Relaxed structures: P-43m Cu3NbS4(110) on P63mc AlN(11-20)

2 cells of Cu3NbS4(110) on 3 of AlN(11-20), with [001] along [1-100]; the film is strained by −1.4% and −3.2% in the plane and +1.9% along its normal. The learned potential PET-MAD placed the film on the substrate, for up to three pairs of terminations. DFT then relaxed up to 6 Å on each side of the interface, with the rest of the substrate held and the rest of the film rigid, and the same atoms of each slab alone.

The interface (72 Al, 30 Cu, 72 N, 10 Nb and 40 S atoms), relaxed in r2SCAN+rVV10:
224
Lattice="0 5.3721 0 -14.9154 0 0 0 0 51.84" pbc="T T F"
N -11.808 0.896 6.752
N -6.837 0.896 6.752
N -1.865 0.896 6.752
N -14.293 4.478 6.753
N -9.321 4.478 6.753
N -4.349 4.478 6.753
Al -10.046 0.734 6.923
Al -5.074 0.734 6.923
Al -0.102 0.734 6.923
Al -12.53 4.64 6.92
Al -7.559 4.64 6.92
Al -2.587 4.64 6.92
Al -12.428 1.804 8.235
Al -7.456 1.804 8.235
Al -2.484 1.804 8.235
Al -9.943 3.568 8.234
Al -4.971 3.568 8.234
Al 0.001 3.568 8.234
N -14.324 1.79 8.273
N -9.353 1.79 8.273
N -4.381 1.79 8.273
N -11.838 3.582 8.271
N -6.867 3.582 8.271
N -1.895 3.582 8.271
N -11.853 0.905 9.828
Al -9.953 0.891 9.847
N -6.881 0.905 9.828
Al -4.981 0.891 9.847
N -1.909 0.905 9.828
Al -0.009 0.891 9.847
N -14.338 4.468 9.827
Al -12.438 4.482 9.846
N -9.366 4.468 9.827
Al -7.466 4.482 9.846
N -4.395 4.468 9.827
Al -2.494 4.482 9.846
N -14.333 1.79 11.38
Al -12.438 1.794 11.382
N -9.361 1.79 11.38
Al -7.466 1.794 11.382
N -4.39 1.79 11.38
Al -2.494 1.794 11.382
N -11.848 3.582 11.38
Al -9.952 3.579 11.382
N -6.876 3.582 11.38
Al -4.98 3.579 11.382
N -1.904 3.582 11.38
Al -0.009 3.579 11.382
N -11.849 0.895 12.929
Al -9.952 0.895 12.929
N -6.878 0.895 12.929
Al -4.98 0.895 12.929
N -1.906 0.895 12.929
Al -0.008 0.895 12.929
N -14.335 4.477 12.929
Al -12.438 4.477 12.929
N -9.364 4.477 12.929
Al -7.466 4.477 12.929
N -4.392 4.477 12.929
Al -2.494 4.477 12.929
N -14.335 1.791 14.48
Al -12.438 1.791 14.48
N -9.364 1.791 14.48
Al -7.466 1.791 14.48
N -4.392 1.791 14.48
Al -2.494 1.791 14.48
N -11.849 3.581 14.48
Al -9.952 3.581 14.48
N -6.878 3.581 14.48
Al -4.98 3.581 14.48
N -1.906 3.581 14.48
Al -0.008 3.581 14.48
N -11.849 0.895 16.03
Al -9.952 0.895 16.03
N -6.878 0.895 16.03
Al -4.98 0.895 16.03
N -1.906 0.895 16.03
Al -0.008 0.895 16.03
N -14.335 4.477 16.03
Al -12.438 4.477 16.03
N -9.364 4.477 16.03
Al -7.466 4.477 16.03
N -4.392 4.477 16.03
Al -2.494 4.477 16.03
N -14.335 1.791 17.581
Al -12.438 1.791 17.581
N -9.364 1.791 17.581
Al -7.466 1.791 17.581
N -4.392 1.791 17.581
Al -2.494 1.791 17.581
N -11.849 3.581 17.581
Al -9.952 3.581 17.581
N -6.878 3.581 17.581
Al -4.98 3.581 17.581
N -1.906 3.581 17.581
Al -0.008 3.581 17.581
N -11.854 0.905 19.137
Al -9.958 0.902 19.137
N -6.877 0.887 19.125
Al -4.979 0.884 19.125
N -1.898 0.888 19.124
Al 0 0.898 19.144
N -14.331 4.477 19.14
Al -12.436 4.482 19.141
N -9.371 4.481 19.14
Al -7.478 4.473 19.133
N -4.388 4.471 19.12
Al -2.487 4.472 19.125
Al -4.983 3.553 20.642
N -14.332 1.791 20.711
Al -12.433 1.813 20.68
N -9.375 1.8 20.679
Al -7.484 1.787 20.653
N -4.386 1.766 20.673
Al -2.483 1.781 20.665
N -11.86 3.612 20.704
Al -9.958 3.6 20.712
N -6.884 3.573 20.685
N -1.896 3.568 20.651
Al -0.001 3.589 20.701
Al -4.967 0.843 22.243
N -1.887 0.847 22.223
N -6.854 0.872 22.204
N -4.372 4.449 22.183
Al -2.484 4.44 22.224
N -11.848 0.923 22.256
Al -9.945 0.932 22.287
Al -0.002 0.895 22.285
N -14.343 4.489 22.283
Al -12.438 4.51 22.308
N -9.346 4.518 22.264
Al -7.467 4.486 22.251
Al -7.535 1.895 23.561
Al -2.604 1.85 23.595
Al -12.487 2.004 23.608
Al -4.933 3.377 23.564
N -9.299 1.884 23.722
N -6.722 3.543 23.709
N -1.963 3.497 23.688
N -4.371 1.693 23.758
N -14.3 1.859 23.794
N -11.803 3.627 23.783
Al -10.004 3.56 23.767
Al -0.155 3.562 23.758
Cu -7.118 3.459 25.58
Cu -14.433 1.448 25.665
S -9.015 4.765 25.675
S -0.022 4.629 25.832
S -2.968 1.943 27.281
S -6.945 2.073 27.35
Nb -1.043 3.239 27.399
Nb -8.921 3.327 27.487
Cu -8.834 0.66 27.629
Cu -1.188 0.59 27.68
S -10.713 1.942 27.66
S -14.189 1.81 27.865
Cu -3.15 3.098 29.299
Cu -6.887 3.225 29.405
S -1.328 4.489 29.358
S -8.741 4.605 29.419
Cu -10.59 3.23 29.545
S -4.987 4.543 29.511
Cu -14.379 3.284 29.594
S -12.468 4.602 29.561
Cu -12.455 0.554 31.435
Cu -4.997 0.554 31.435
S -14.333 1.904 31.433
S -10.57 1.911 31.43
S -6.875 1.904 31.433
S -3.112 1.911 31.43
Nb -12.451 3.247 31.431
Nb -4.993 3.247 31.431
S -12.447 4.564 33.332
S -4.99 4.564 33.332
Cu -14.313 3.197 33.394
Cu -10.585 3.192 33.395
Cu -6.855 3.197 33.394
Cu -3.127 3.192 33.395
S -8.718 4.565 33.458
S -1.261 4.565 33.458
Cu -8.726 0.554 35.361
Cu -1.268 0.554 35.361
S -14.299 1.911 35.356
S -10.604 1.904 35.36
S -6.841 1.911 35.356
S -3.147 1.904 35.36
Nb -8.722 3.247 35.357
Nb -1.265 3.247 35.357
Cu -14.314 3.192 37.322
Cu -10.584 3.197 37.321
Cu -6.856 3.192 37.322
Cu -3.126 3.197 37.321
S -8.719 4.564 37.259
S -1.261 4.564 37.259
S -12.447 4.565 37.385
S -4.989 4.565 37.385
Cu -12.455 0.554 39.288
Cu -4.997 0.554 39.288
S -14.333 1.904 39.287
S -10.57 1.911 39.283
S -6.875 1.904 39.287
S -3.112 1.911 39.283
Nb -12.451 3.247 39.284
Nb -4.993 3.247 39.284
Cu -14.371 3.238 41.203
Cu -6.913 3.238 41.203
S -12.46 4.567 41.177
S -5.003 4.567 41.177
Cu -10.605 3.126 41.289
Cu -3.147 3.126 41.289
S -8.779 4.536 41.367
S -1.321 4.536 41.367
S -14.23 1.906 43.072
S -6.772 1.906 43.072
Cu -8.642 0.548 43.204
Cu -1.184 0.548 43.204
S -10.549 1.862 43.22
S -3.091 1.862 43.22
Nb -8.727 3.235 43.286
Nb -1.269 3.235 43.286
Cu -14.014 3.476 44.624
Cu -6.557 3.476 44.624
S -8.358 4.65 45.122
S -0.9 4.65 45.122

The strained slab of P-43m Cu3NbS4(110) alone (30 Cu, 10 Nb and 40 S atoms), relaxed in r2SCAN+rVV10:
80
Lattice="0 5.3721 0 -14.9154 0 0 0 0 33.6" pbc="T T F"
S -8.329 4.626 7.046
S -1.298 4.646 7.066
Cu -6.555 3.404 7.493
Nb -1.266 3.277 8.816
Cu -1.241 0.584 8.916
S -10.528 1.84 8.933
S -14.325 1.934 8.937
S -3.216 1.94 8.927
Nb -8.716 3.223 8.876
Cu -8.616 0.534 8.963
S -6.753 1.894 9.097
Cu -3.069 0.621 10.791
S -8.773 4.531 10.814
S -1.233 4.547 10.831
Cu -14.297 3.106 10.872
Cu -10.595 3.107 10.856
Cu -3.126 3.228 10.858
Cu -6.955 3.188 10.974
S -12.45 4.529 10.971
S -5.026 4.581 10.976
Cu -12.446 0.538 12.875
Cu -4.988 0.538 12.875
S -14.325 1.887 12.874
S -10.561 1.894 12.87
S -6.867 1.887 12.874
S -3.103 1.894 12.87
Nb -12.442 3.23 12.871
Nb -4.985 3.23 12.871
Cu -14.304 3.18 14.834
Cu -10.576 3.176 14.836
Cu -6.846 3.18 14.834
Cu -3.118 3.176 14.836
S -12.439 4.548 14.772
S -4.981 4.548 14.772
S -8.71 4.548 14.899
S -1.252 4.548 14.899
Cu -8.717 0.538 16.801
Cu -1.259 0.538 16.801
S -14.29 1.894 16.796
S -10.596 1.887 16.8
S -6.832 1.894 16.796
S -3.138 1.887 16.8
Nb -8.714 3.23 16.797
Nb -1.256 3.23 16.797
S -8.71 4.548 18.699
S -1.252 4.548 18.699
Cu -14.305 3.176 18.762
Cu -10.575 3.18 18.761
Cu -6.847 3.176 18.762
Cu -3.118 3.18 18.761
S -12.438 4.548 18.825
S -4.981 4.548 18.825
Cu -12.446 0.538 20.728
Cu -4.988 0.538 20.728
S -14.325 1.887 20.727
S -10.561 1.894 20.723
S -6.867 1.887 20.727
S -3.103 1.894 20.723
Nb -12.442 3.23 20.724
Nb -4.985 3.23 20.724
Cu -14.362 3.222 22.643
Cu -6.904 3.222 22.643
S -12.452 4.551 22.617
S -4.994 4.551 22.617
Cu -10.596 3.11 22.73
Cu -3.138 3.11 22.73
S -8.77 4.52 22.808
S -1.312 4.52 22.808
S -14.221 1.89 24.512
S -6.763 1.89 24.512
Cu -8.633 0.531 24.644
Cu -1.176 0.531 24.644
S -10.54 1.846 24.66
S -3.082 1.846 24.66
Nb -8.718 3.219 24.726
Nb -1.26 3.219 24.726
Cu -14.006 3.459 26.064
Cu -6.548 3.459 26.064
S -8.349 4.634 26.562
S -0.891 4.634 26.562
